Relaxed structures: Co3NiP4

In Co3NiP4, one Co atom in 12 (site 1 of 3) was replaced by Fe or Au. All runs used one cell of 32 atoms, in which the atoms and the lattice relaxed.

Co3NiP4 (Pm), relaxed in GAM (VASP) (doubtful: it relaxed to a cell whose proportions differ from the given one's by over 8%):
{"group": "Pm", "cell": {"a": 4.939, "b": 3.029, "c": 5.577, "beta": 90.27}, "sites": [["Co", "1a", 0.4907, 0, 0.1155], ["Co", "1a", 0.9886, 0, 0.9905], ["Co", "1b", 0.0088, 0.5, 0.612], ["Ni", "1b", 0.5121, 0.5, 0.4885], ["P", "1a", 0.327, 0, 0.7399], ["P", "1a", 0.8352, 0, 0.3665], ["P", "1b", 0.1704, 0.5, 0.2314], ["P", "1b", 0.6701, 0.5, 0.8708]]}

Co3NiP4 (Pm), relaxed in HSE06 (our DFT code):
{"group": "Pm", "cell": {"a": 5.085, "b": 3.23, "c": 5.475, "beta": 90.19}, "sites": [["Co", "1a", 0.5046, 0, 0.1015], ["Co", "1a", 0.9995, 0, 0.9998], ["Co", "1b", 0.9957, 0.5, 0.6021], ["Ni", "1b", 0.5012, 0.5, 0.5021], ["P", "1a", 0.3021, 0, 0.7251], ["P", "1a", 0.8154, 0, 0.3801], ["P", "1b", 0.1906, 0.5, 0.2181], ["P", "1b", 0.6939, 0.5, 0.8863]]}

Fe substituting for Co (site 1 of 3) in Co3NiP4 (Pm), 1 in 12, relaxed in r2SCAN (our DFT code):
32
Lattice="-5.015 0 -5.5557 5.065 0 -5.5591 5.04 -6.5392 -0.0017" pbc="T T T"
Co 2.581 -3.275 -10.556
P 0.998 -1.631 -9.906
P 4.137 -3.272 -8.999
P -0.877 0 -9.014
Ni 2.571 -4.905 -8.325
Ni 2.557 -1.634 -8.329
Co 5.064 -4.906 -7.765
Co 0.024 -1.633 -7.764
P 1.55 -3.271 -7.092
P -3.495 0 -7.087
P 1.55 0 -7.092
P 3.533 -4.904 -6.191
P -1.507 -1.635 -6.189
P 3.541 -1.625 -6.187
Co 0.023 -3.256 -5.552
Co 5.063 -3.284 -5.553
Co 0.019 0 -5.554
Co 2.556 -3.265 -4.998
Co -2.483 0 -4.994
Co 2.551 0 -4.993
P 0.973 -4.908 -4.348
P 6.03 -4.909 -4.344
P 0.99 -1.63 -4.342
P 4.112 -3.268 -3.442
P -0.932 0 -3.44
Ni 2.532 -4.905 -2.771
Ni 2.546 -1.635 -2.768
Co 5.037 -4.899 -2.213
Co -0.003 -1.64 -2.211
P 1.525 -3.268 -1.535
P 3.516 -4.914 -0.63
Fe -0.001 0 -0.001

Fe substituting for Co (site 1 of 3) in Co3NiP4 (Pm), 1 in 12, relaxed in PBEsol (our DFT code):
32
Lattice="-4.9908 0 -5.514 5.0397 0 -5.5167 5.0153 -6.5009 -0.0013" pbc="T T T"
Co 2.55 -3.255 -10.455
P 0.985 -1.622 -9.838
P 4.129 -3.253 -8.927
P -0.864 0 -8.94
Ni 2.571 -4.879 -8.283
Ni 2.559 -1.626 -8.285
Co 5.052 -4.877 -7.693
Co 0.036 -1.624 -7.692
P 1.557 -3.252 -7.044
P -3.467 0 -7.037
P 1.555 0 -7.045
P 3.502 -4.876 -6.138
P -1.513 -1.625 -6.136
P 3.512 -1.614 -6.132
Co 5.022 -3.263 -5.526
Co 0.007 -3.238 -5.525
Co 0.005 0 -5.527
Fe 5.025 0 -5.526
Co 2.526 -3.246 -4.94
Co -2.485 0 -4.937
Co 2.519 0 -4.934
P 0.96 -4.879 -4.323
P 5.988 -4.879 -4.317
P 0.972 -1.622 -4.315
P 4.104 -3.248 -3.412
P -0.913 0 -3.408
Ni 2.535 -4.874 -2.77
Ni 2.546 -1.621 -2.767
Co 5.027 -4.868 -2.181
Co 0.011 -1.633 -2.18
P 1.532 -3.249 -1.528
P 3.487 -4.886 -0.617

Fe substituting for Co (site 1 of 3) in Co3NiP4 (Pm), 1 in 12, relaxed in GAM (VASP) (doubtful: it relaxed to a cell whose proportions differ from the given one's by over 8%):
32
Lattice="-4.911 0 -5.5676 4.9638 0 -5.5747 4.9374 -6.0617 -0.0035" pbc="T T T"
Co 2.473 -3.039 -10.504
P 0.885 -1.519 -9.862
P 4.163 -3.035 -9.104
P -0.766 0 -9.104
Ni 2.57 -4.552 -8.419
Ni 2.565 -1.516 -8.422
Co 5.017 -4.548 -7.742
Co 0.08 -1.514 -7.738
P 1.65 -3.031 -7.023
P -3.306 0 -7.011
P 1.642 0 -7.027
P 3.341 -4.543 -6.291
P -1.597 -1.519 -6.288
P 3.351 -1.5 -6.287
Co -0.029 -3.022 -5.625
Co 4.908 -3.04 -5.628
Co -0.032 0 -5.624
Fe 4.913 0 -5.609
Co 2.446 -3.023 -4.933
Co -2.489 0 -4.93
Co 2.441 0 -4.927
P 0.859 -4.543 -4.291
P 5.798 -4.549 -4.284
P 0.86 -1.513 -4.28
P 4.136 -3.027 -3.533
P -0.798 0 -3.522
Ni 2.538 -4.546 -2.851
Ni 2.543 -1.51 -2.848
Co 4.993 -4.532 -2.168
Co 0.056 -1.53 -2.165
P 1.624 -3.031 -1.452
P 3.325 -4.562 -0.716

Fe substituting for Co (site 1 of 3) in Co3NiP4 (Pm), 1 in 12, relaxed in HSE06 (our DFT code):
32
Lattice="-5.0425 0 -5.4771 5.0902 0 -5.4781 5.0663 -6.4632 -0.0005" pbc="T T T"
Co 2.601 -3.236 -10.393
P 0.979 -1.619 -9.758
P 4.173 -3.236 -8.87
P -0.861 0 -8.887
Ni 2.586 -4.843 -8.206
Ni 2.562 -1.611 -8.213
Co 5.088 -4.85 -7.644
Co 0.022 -1.613 -7.644
P 1.565 -3.236 -6.984
P -3.514 0 -6.993
P 1.556 0 -6.983
P 3.536 -4.849 -6.102
P -1.53 -1.614 -6.101
P 3.548 -1.613 -6.103
Co 5.091 -3.25 -5.481
Co 0.024 -3.213 -5.481
Fe -5.032 0 -5.483
Co 0.012 0 -5.476
Co 2.577 -3.227 -4.916
Co -2.504 0 -4.917
Co 2.589 0 -4.934
P 6.051 -4.855 -4.278
P 0.955 -4.845 -4.28
P 0.985 -1.608 -4.278
P 4.15 -3.227 -3.393
P -0.93 0 -3.393
Ni 2.538 -4.852 -2.736
Ni 2.562 -1.621 -2.728
Co 5.056 -4.841 -2.181
Co -0.01 -1.622 -2.18
P 1.542 -3.227 -1.506
P 3.525 -4.85 -0.626

Au substituting for Co (site 1 of 3) in Co3NiP4 (Pm), 1 in 12, relaxed in r2SCAN (our DFT code):
32
Lattice="-5.0261 0 -5.6887 5.0617 0 -5.6788 5.0439 -6.6569 0.0049" pbc="T T T"
Co 2.573 -3.292 -10.727
P 1.036 -1.795 -10.049
P 4.156 -3.317 -9.194
P -1.346 0 -9.029
Ni 2.578 -1.631 -8.517
Ni 2.571 -4.786 -8.38
Co 0.004 -1.642 -7.95
Co 5.048 -5.014 -7.945
P -3.336 0 -7.407
P 1.486 0 -7.319
P 1.512 -3.248 -7.211
P 3.463 -1.791 -6.407
P 3.568 -4.985 -6.271
P -1.476 -1.672 -6.276
Co 0.008 0 -5.685
Au 5.054 0 -5.685
Co 5.052 -3.38 -5.644
Co 0.008 -3.277 -5.649
Co 2.479 0 -5.299
Co -2.424 0 -5.192
Co 2.556 -3.365 -5.043
P 1.092 -1.642 -4.45
P 6.136 -5.015 -4.445
P 1.019 -4.862 -4.365
P -0.942 0 -3.559
P 4.139 -3.34 -3.51
Ni 2.56 -5.026 -2.833
Ni 2.553 -1.871 -2.696
Co 5.069 -5.03 -2.377
Co 0.026 -1.627 -2.382
P 1.494 -3.409 -1.527
P 3.446 -4.866 -0.724

Au substituting for Co (site 1 of 3) in Co3NiP4 (Pm), 1 in 12, relaxed in PBEsol (our DFT code):
32
Lattice="-5.018 0 -5.6096 5.059 0 -5.6047 5.0385 -6.6022 0.0024" pbc="T T T"
Co 2.558 -3.269 -10.579
P 1.025 -1.775 -9.913
P 4.163 -3.294 -9.075
P -1.181 0 -8.914
Ni 2.575 -4.794 -8.356
Ni 2.595 -1.62 -8.424
Co 5.048 -4.962 -7.815
Co 0.01 -1.64 -7.817
P -3.316 0 -7.303
P 1.524 0 -7.203
P 1.534 -3.255 -7.13
P 3.427 -1.772 -6.314
P 3.537 -4.947 -6.192
P -1.501 -1.655 -6.194
Co -0.009 -3.27 -5.609
Co 5.03 -3.332 -5.607
Co 0.022 0 -5.611
Co -2.432 0 -5.067
Co 2.509 0 -5.143
Co 2.538 -3.333 -4.972
P 6.07 -4.964 -4.393
P 1.032 -1.638 -4.396
P 1.005 -4.828 -4.305
P 4.142 -3.308 -3.467
P -0.906 0 -3.487
Ni 2.575 -4.983 -2.817
Ni 2.554 -1.809 -2.749
Co 5.062 -4.955 -2.285
Co 0.023 -1.647 -2.287
P 1.514 -3.347 -1.523
P 3.407 -4.83 -0.707
Au -0.006 0 -0.046

Au substituting for Co (site 1 of 3) in Co3NiP4 (Pm), 1 in 12, relaxed in GAM (VASP):
32
Lattice="-4.9524 0 -5.6607 4.9882 0 -5.6516 4.9703 -6.1476 0.0046" pbc="T T T"
Co 2.47 -3.036 -10.635
P 0.906 -1.655 -9.891
P 4.188 -3.053 -9.245
P -0.907 0 -9.049
Ni 2.576 -4.511 -8.562
Ni 2.59 -1.516 -8.547
Co 5.029 -4.582 -7.818
Co 0.059 -1.566 -7.822
P -3.158 0 -7.272
P 1.632 -3.085 -7.104
P 1.661 0 -7.112
P 3.347 -4.607 -6.384
P 3.248 -1.645 -6.439
P -1.623 -1.541 -6.389
Co -0.056 -3.074 -5.708
Co 4.914 -3.074 -5.703
Co -0.018 0 -5.712
Co 2.452 -3.111 -4.979
Co -2.463 0 -5.042
Co 2.448 0 -5.001
P 5.847 -4.605 -4.364
P 0.877 -1.542 -4.369
P 0.888 -4.493 -4.234
P 4.17 -3.095 -3.589
P -0.794 0 -3.61
Ni 2.572 -4.632 -2.891
Ni 2.558 -1.636 -2.905
Co 0.051 -1.547 -2.251
Co 5.021 -4.601 -2.247
P 1.614 -3.063 -1.448
P 3.23 -4.502 -0.783
Au -0.038 0 -0.105

Au substituting for Co (site 1 of 3) in Co3NiP4 (Pm), 1 in 12, relaxed in HSE06 (our DFT code):
32
Lattice="-5.0762 0 -5.6008 5.1129 0 -5.5917 5.0945 -6.5721 0.0045" pbc="T T T"
Co 2.613 -3.245 -10.564
P 1.03 -1.781 -9.893
P 4.199 -3.267 -9.059
P -1.327 0 -8.876
Ni 2.591 -1.594 -8.391
Ni 2.595 -4.724 -8.257
Co 5.083 -4.94 -7.825
Co -0.012 -1.633 -7.829
P -3.329 0 -7.277
P 1.502 0 -7.198
P 1.54 -3.193 -7.096
P 3.485 -1.765 -6.309
P 3.592 -4.928 -6.175
P -1.502 -1.644 -6.18
Co 5.107 -3.346 -5.57
Co 0.013 -3.227 -5.575
Co 0.02 0 -5.587
Co 2.525 0 -5.21
Co -2.443 0 -5.107
Co 2.594 -3.327 -4.968
P 6.18 -4.948 -4.379
P 1.086 -1.624 -4.384
P 1.012 -4.791 -4.296
P 4.181 -3.305 -3.463
P -0.931 0 -3.503
Ni 2.573 -4.978 -2.794
Ni 2.577 -1.848 -2.661
Co 5.112 -4.947 -2.334
Co 0.017 -1.625 -2.339
P 1.522 -3.379 -1.499
P 3.467 -4.807 -0.712
Au 0.002 0 -0.025
